Relaxed structures: Pm-3m LaPd3(110) on P21/c Co2Al9(001)

3 cells of LaPd3(110) on 2 of Co2Al9(001), with [1-10] along [100]; the film is strained by +3.5% and −1.0% in the plane and −0.9% along its normal. The learned potential PET-MAD placed the film on the substrate, for up to three pairs of terminations. DFT then relaxed up to 6 Å on each side of the interface, with the rest of the substrate held and the rest of the film rigid, and the same atoms of each slab alone.

The interface (54 Al, 12 Co, 12 La and 36 Pd atoms), relaxed in r2SCAN+rVV10:
114
Lattice="6.127 0 0 0 12.4311 0 0 0 35.84" pbc="T T F"
Al 6.042 0.466 6.578
Al 6.042 6.682 6.578
Al 2.478 1.768 6.686
Al 4.757 3.06 6.658
Al 2.478 7.984 6.686
Al 4.757 9.276 6.658
Al 1.151 4.339 6.753
Al 1.151 10.555 6.753
Al 3.618 5.468 7.133
Al 3.618 11.684 7.133
Co 0.536 2.356 7.973
Co 0.536 8.572 7.973
Al 1.474 0.222 8.747
Al 4.535 1.359 8.712
Al 1.474 6.437 8.747
Al 4.535 7.575 8.712
Al 2.643 3.346 8.911
Al 5.651 4.42 8.928
Al 2.643 9.562 8.911
Al 5.651 10.636 8.928
Co 3.576 5.493 9.557
Co 3.576 11.708 9.557
Al 0.484 2.414 10.507
Al 0.484 8.63 10.507
Al 2.947 1.211 10.913
Al 5.352 6.21 10.92
Al 2.947 7.426 10.913
Al 5.352 12.426 10.92
Al 1.625 4.986 10.967
Al 1.625 11.202 10.967
Al 4.079 3.813 11.262
Al 4.079 10.029 11.262
Co 0.981 0.73 12.303
Co 0.981 6.946 12.303
Al 5.016 1.782 12.829
Al 4.952 7.947 12.849
Al 1.886 2.886 12.926
Al 1.908 9.08 12.886
Al 6.09 4.99 13.204
Al 3.015 5.96 13.219
Al 6.103 11.177 13.199
Al 3.107 12.196 13.168
Co 4.034 3.828 13.732
Co 4.03 10.022 13.721
Al 0.969 0.696 14.774
Al 0.993 6.826 14.908
Al 5.893 9.239 14.926
Al 3.416 1.865 15.016
Al 5.89 3.102 15.001
Al 2.037 10.588 15.085
Al 3.344 8.171 15.163
Al 2.172 4.313 15.283
Al 4.526 5.652 15.518
Al 4.567 11.682 15.515
Co 1.407 8.703 16.444
Co 1.437 2.394 16.45
Co 4.118 3.516 16.521
Al 2.598 0.55 17.241
Al 5.497 1.407 17.221
Al 0.125 4.316 17.304
Al 5.973 7.305 17.532
Al 5.999 10.151 17.453
Al 2.789 10.257 17.613
Al 2.794 7.422 17.868
Co 4.468 11.759 17.865
Al 2.588 3.485 18.261
Pd 4.303 5.566 18.397
Pd 1.344 5.58 19.021
Pd 1.181 1.423 19.078
Pd 4.353 9.135 19.111
Pd 1.316 9.09 19.199
Pd 3.962 1.433 19.252
Pd 2.74 11.456 20.115
La 5.689 3.395 20.507
La 5.8 11.582 20.456
Pd 2.868 7.231 20.575
Pd 2.66 3.462 20.679
La 5.787 7.268 20.794
Pd 1.157 1.241 21.95
Pd 4.251 1.241 22.026
Pd 1.2 9.502 21.988
Pd 4.253 9.495 21.992
Pd 1.186 5.33 22.125
Pd 4.244 5.31 22.162
La 2.716 11.583 23.383
Pd 5.786 11.579 23.425
Pd 5.775 3.25 23.485
La 2.713 7.46 23.536
La 2.695 3.233 23.575
Pd 5.78 7.452 23.571
Pd 1.191 1.21 24.975
Pd 4.242 1.211 24.972
Pd 1.191 5.353 24.975
Pd 4.242 5.355 24.972
Pd 1.191 9.497 24.975
Pd 4.242 9.499 24.972
La 5.777 3.282 26.399
La 5.777 7.426 26.399
La 5.777 11.57 26.399
Pd 2.715 3.281 26.497
Pd 2.715 7.425 26.497
Pd 2.715 11.569 26.497
Pd 1.258 1.212 27.97
Pd 4.173 1.21 27.965
Pd 1.258 5.356 27.97
Pd 4.173 5.354 27.965
Pd 1.258 9.5 27.97
Pd 4.173 9.498 27.965
Pd 5.78 3.28 29.151
Pd 5.78 7.423 29.151
Pd 5.78 11.567 29.151
La 2.717 3.288 29.362
La 2.717 7.432 29.362
La 2.717 11.576 29.362

The strained slab of Pm-3m LaPd3(110) alone (12 La and 36 Pd atoms), relaxed in r2SCAN+rVV10:
48
Lattice="6.127 0 0 0 12.4311 0 0 0 23.04" pbc="T T F"
Pd 1.312 1.214 6.523
Pd 4.08 1.214 6.524
Pd 1.313 5.358 6.523
Pd 4.08 5.358 6.524
Pd 1.312 9.501 6.523
Pd 4.08 9.502 6.524
La 5.76 3.286 7.577
La 5.76 7.43 7.579
La 5.759 11.573 7.577
Pd 2.696 3.286 7.793
Pd 2.696 7.43 7.793
Pd 2.696 11.573 7.793
Pd 1.109 1.215 9.245
Pd 4.285 1.215 9.245
Pd 1.11 5.358 9.245
Pd 4.285 5.359 9.245
Pd 1.11 9.502 9.245
Pd 4.285 9.502 9.245
La 2.697 3.287 10.623
Pd 5.761 3.287 10.64
La 2.697 7.431 10.623
Pd 5.761 7.431 10.64
La 2.697 11.575 10.623
Pd 5.761 11.575 10.64
Pd 1.173 1.214 12.115
Pd 4.224 1.216 12.112
Pd 1.173 5.358 12.115
Pd 4.224 5.36 12.112
Pd 1.173 9.502 12.115
Pd 4.224 9.504 12.112
La 5.759 3.287 13.54
La 5.759 7.431 13.54
La 5.759 11.575 13.54
Pd 2.697 3.286 13.637
Pd 2.697 7.43 13.637
Pd 2.697 11.573 13.637
Pd 1.24 1.217 15.11
Pd 4.155 1.215 15.105
Pd 1.24 5.361 15.11
Pd 4.155 5.359 15.105
Pd 1.24 9.505 15.11
Pd 4.155 9.502 15.105
Pd 5.762 3.284 16.291
Pd 5.762 7.428 16.291
Pd 5.762 11.572 16.291
La 2.699 3.293 16.502
La 2.699 7.437 16.502
La 2.699 11.581 16.502

The interface (54 Al, 12 Co, 12 La and 36 Pd atoms), relaxed in r2SCAN+rVV10:
114
Lattice="6.127 0 0 0 12.4311 0 0 0 36" pbc="T T F"
Co 0.541 2.336 6.52
Co 0.541 8.552 6.52
Al 1.907 0.555 6.712
Al 4.911 0.927 6.658
Al 1.907 6.771 6.712
Al 4.911 7.142 6.658
Al 2.31 3.698 6.944
Al 2.31 9.914 6.944
Al 5.255 4.049 6.953
Al 5.255 10.265 6.953
Co 3.601 5.516 7.73
Co 3.601 11.731 7.73
Al 0.497 2.427 8.804
Al 0.497 8.642 8.804
Al 2.998 1.248 9.145
Al 2.998 7.463 9.145
Al 1.662 5.065 9.221
Al 5.331 6.162 9.178
Al 1.662 11.28 9.221
Al 5.331 12.378 9.178
Al 4.024 3.788 9.508
Al 4.024 10.004 9.508
Co 0.986 0.729 10.539
Co 0.986 6.945 10.539
Al 5.015 1.821 11.054
Al 1.908 2.89 11.093
Al 5.015 8.037 11.054
Al 1.908 9.106 11.093
Al 6.107 4.902 11.415
Al 3.09 5.996 11.405
Al 6.107 11.118 11.415
Al 3.09 12.211 11.405
Co 4.002 3.838 11.949
Co 4.002 10.053 11.949
Al 0.888 0.686 13.001
Al 0.912 6.907 13.006
Al 3.336 1.884 13.276
Al 2.01 4.301 13.342
Al 3.347 8.112 13.283
Al 5.727 3.09 13.376
Al 5.737 9.311 13.36
Al 2.024 10.519 13.362
Al 4.489 5.526 13.722
Al 4.486 11.729 13.721
Co 1.375 2.374 14.733
Co 1.386 8.612 14.716
Al 2.357 0.251 15.314
Al 5.465 7.5 15.328
Al 5.445 1.268 15.395
Al 2.38 6.526 15.404
Al 3.49 3.3 15.49
Al 3.494 9.511 15.545
Al 0.488 4.467 15.592
Al 0.389 10.686 15.597
Co 4.505 5.449 16.171
Co 4.381 11.654 16.171
Al 1.416 2.276 17.139
Al 1.284 8.581 17.106
Al 3.785 1.084 17.594
Al 5 3.41 17.587
Al 2.67 4.962 17.555
Al 3.988 7.43 17.585
Al 2.396 11.223 17.608
Al 0.312 6.184 17.689
Al 4.869 9.939 17.844
Al 6.106 12.229 17.798
Pd 0.916 4.019 18.825
Pd 4.563 5.363 19.049
Pd 2.717 9.173 19.008
Pd 1.873 0.844 19.188
Pd 5.94 8.229 19.195
Pd 5.411 1.562 19.361
Pd 0.617 10.816 19.857
La 3.333 3.107 20.741
Pd 0.456 6.067 20.662
La 3.822 11.475 20.688
La 3.184 7.082 20.842
Pd 0.367 3.162 21.213
Pd 5.164 9.21 21.962
Pd 2.045 9.359 22.064
Pd 1.991 0.955 22.185
Pd 4.992 1.04 22.28
Pd 4.832 5.087 22.409
Pd 2.084 5.046 22.501
La 0.408 7.226 23.631
La 0.465 11.307 23.562
Pd 3.538 11.305 23.623
Pd 3.497 7.3 23.693
Pd 3.492 2.958 23.753
La 0.429 3.012 23.881
Pd 1.961 0.964 25.191
Pd 5.038 0.962 25.194
Pd 1.961 5.108 25.191
Pd 5.038 5.106 25.194
Pd 5.038 9.25 25.194
Pd 1.961 9.252 25.191
La 3.497 3.035 26.618
La 3.497 7.179 26.618
La 3.497 11.323 26.618
Pd 0.434 3.034 26.715
Pd 0.434 7.178 26.715
Pd 0.434 11.321 26.715
Pd 1.892 0.963 28.184
Pd 5.105 0.965 28.189
Pd 1.892 5.107 28.184
Pd 5.105 5.109 28.189
Pd 1.892 9.25 28.184
Pd 5.105 9.253 28.189
Pd 3.499 3.032 29.37
Pd 3.499 7.176 29.37
Pd 3.499 11.32 29.37
La 0.436 3.041 29.581
La 0.436 7.185 29.581
La 0.436 11.329 29.581

The interface (54 Al, 12 Co, 12 La and 36 Pd atoms), relaxed in r2SCAN+rVV10:
114
Lattice="6.127 0 0 0 12.4311 0 0 0 38.4" pbc="T T F"
Co 0.541 2.336 7.436
Co 0.541 8.552 7.436
Al 1.907 0.555 7.628
Al 4.911 0.927 7.574
Al 1.907 6.771 7.628
Al 4.911 7.142 7.574
Al 2.31 3.698 7.86
Al 5.255 4.049 7.869
Al 2.31 9.914 7.86
Al 5.255 10.265 7.869
Co 3.601 5.516 8.646
Co 3.601 11.731 8.646
Al 0.497 2.427 9.72
Al 0.497 8.642 9.72
Al 2.998 1.248 10.06
Al 1.662 5.065 10.137
Al 5.331 6.162 10.094
Al 2.998 7.463 10.06
Al 1.662 11.28 10.137
Al 5.331 12.378 10.094
Al 4.024 3.788 10.424
Al 4.024 10.004 10.424
Co 0.986 0.729 11.455
Co 0.986 6.945 11.455
Al 5.015 1.821 11.97
Al 1.908 2.89 12.009
Al 5.015 8.037 11.97
Al 1.908 9.106 12.009
Al 6.107 4.902 12.33
Al 3.09 5.996 12.321
Al 6.107 11.118 12.33
Al 3.09 12.211 12.321
Co 4.002 3.838 12.865
Co 4.002 10.053 12.865
Al 0.9 0.692 13.937
Al 0.911 6.911 13.889
Al 3.332 1.932 14.246
Al 3.353 8.089 14.187
Al 5.739 3.086 14.285
Al 2.006 4.292 14.306
Al 5.742 9.326 14.266
Al 2.023 10.521 14.257
Al 4.487 11.758 14.645
Al 4.448 5.484 14.657
Co 1.399 8.594 15.603
Co 1.355 2.391 15.715
Al 5.471 7.463 16.158
Al 2.364 0.293 16.27
Al 5.45 1.285 16.318
Al 2.269 6.417 16.271
Al 3.536 9.558 16.374
Al 0.359 4.44 16.542
Al 0.415 10.723 16.486
Al 3.46 3.291 16.586
Co 4.392 5.487 17.128
Co 4.403 11.69 17.123
Al 1.258 8.557 17.939
Al 1.311 2.343 18.205
Al 3.888 7.507 18.232
Al 3.86 1.217 18.545
Al 2.427 11.153 18.451
Al 2.47 4.946 18.586
Al 4.922 9.857 18.636
Al 0.096 6.185 18.651
Al 4.982 3.834 18.809
Al 6.097 12.22 18.766
Pd 2.715 9.018 19.848
Pd 1.917 0.621 20.012
Pd 6.048 8.23 20.061
Pd 5.714 1.92 20.163
Pd 0.718 4.644 20.462
Pd 0.762 10.742 20.87
La 3.186 2.896 21.312
La 3.724 6.653 21.268
La 3.966 11.271 21.359
Pd 5.228 0.855 22.747
Pd 5.19 4.768 22.741
Pd 2.285 9.025 22.651
Pd 5.203 8.983 22.653
Pd 2.175 0.688 22.803
Pd 2.156 4.902 22.901
La 0.601 7.004 24.099
Pd 3.692 6.964 24.145
La 0.638 11.043 24.12
La 0.581 2.789 24.212
Pd 3.659 2.785 24.19
Pd 3.712 11.08 24.189
Pd 2.139 0.726 25.64
Pd 5.202 0.726 25.64
Pd 2.139 4.869 25.64
Pd 5.202 4.869 25.64
Pd 2.139 9.013 25.64
Pd 5.202 9.013 25.64
Pd 0.635 2.798 27.139
La 3.667 2.797 27.077
Pd 0.635 6.942 27.139
La 3.667 6.941 27.077
Pd 0.635 11.085 27.139
La 3.667 11.084 27.077
Pd 5.294 0.727 28.478
Pd 5.294 4.871 28.478
Pd 5.294 9.015 28.478
Pd 2.049 0.726 28.604
Pd 2.049 4.87 28.604
Pd 2.049 9.014 28.604
Pd 3.554 2.795 29.847
Pd 3.554 6.939 29.847
Pd 3.554 11.083 29.847
La 0.572 2.799 30.181
La 0.572 6.943 30.181
La 0.572 11.087 30.181
Pd 4.722 0.721 31.097
Pd 4.722 4.865 31.097
Pd 4.722 9.008 31.097

The strained slab of Pm-3m LaPd3(110) alone (12 La and 36 Pd atoms), relaxed in r2SCAN+rVV10:
48
Lattice="6.127 0 0 0 12.4311 0 0 0 25.6" pbc="T T F"
Pd 2.244 9.406 7.216
Pd 1.608 0.679 7.515
Pd 0.703 5.537 8.191
Pd 0.258 8.096 8.316
La 3.832 11.239 8.308
La 3.574 2.799 8.418
La 3.608 7.051 8.418
Pd 0.53 2.874 8.646
Pd 0.513 10.954 8.67
Pd 5.196 0.774 9.877
Pd 5.031 4.848 10.006
Pd 2.185 9.126 10.02
Pd 2.21 0.779 10.06
Pd 2.327 4.837 10.088
Pd 4.902 9.171 10.157
La 0.559 6.99 11.27
Pd 3.692 2.774 11.41
Pd 3.626 6.985 11.396
Pd 3.634 11.24 11.432
La 0.595 2.857 11.477
La 0.581 11.145 11.497
Pd 2.114 0.785 12.913
Pd 5.178 0.785 12.913
Pd 2.114 4.928 12.913
Pd 5.178 4.928 12.913
Pd 2.114 9.072 12.913
Pd 5.178 9.072 12.913
La 3.642 2.856 14.349
La 3.642 7 14.349
La 3.642 11.143 14.349
Pd 0.61 2.857 14.411
Pd 0.61 7.001 14.411
Pd 0.61 11.145 14.411
Pd 5.27 0.786 15.75
Pd 5.27 4.93 15.75
Pd 5.27 9.074 15.75
Pd 2.024 0.785 15.876
Pd 2.024 4.929 15.876
Pd 2.024 9.073 15.876
Pd 3.529 2.854 17.119
Pd 3.529 6.998 17.119
Pd 3.529 11.142 17.119
La 0.547 2.858 17.453
La 0.547 7.002 17.453
La 0.547 11.146 17.453
Pd 4.697 0.78 18.369
Pd 4.697 4.924 18.369
Pd 4.697 9.068 18.369
